Relaxed structures from a DFT study of a free-standing 0.48 nm diameter [100] nanowire of IrAl (Pm-3m); 4 atoms per repeat

They can include metastable forms, forms that only their symmetry keeps from distorting, and reference structures, such as a clean host or a free molecule. Many lattices were held, and may come from another functional.

A wire (2 Al and 2 Ir atoms), relaxed in PBEsol:
4
Lattice="2.994 0 0 0 14 0 0 -7 12.1244" pbc="T F F"
Ir 0.025 3.442 4.607
Al 1.523 4.805 6.01
Al 1.523 2.195 6.113
Ir 0.026 3.557 7.518

A wire (2 Al and 2 Ir atoms), relaxed in r2SCAN:
4
Lattice="2.994 0 0 0 14 0 0 -7 12.1244" pbc="T F F"
Ir 0 3.5 4.585
Al 1.497 2.223 6.062
Al 1.497 4.776 6.062
Ir 0 3.5 7.54

A wire (2 Al and 2 Ir atoms, net moment 1.1 μB), relaxed in r2SCAN:
4
Lattice="2.994 0 0 0 14 0 0 -7 12.1244" pbc="T F F"
Ir 0 3.5 4.595
Al 1.497 2.211 6.062
Al 1.497 4.789 6.062
Ir 0 3.5 7.53
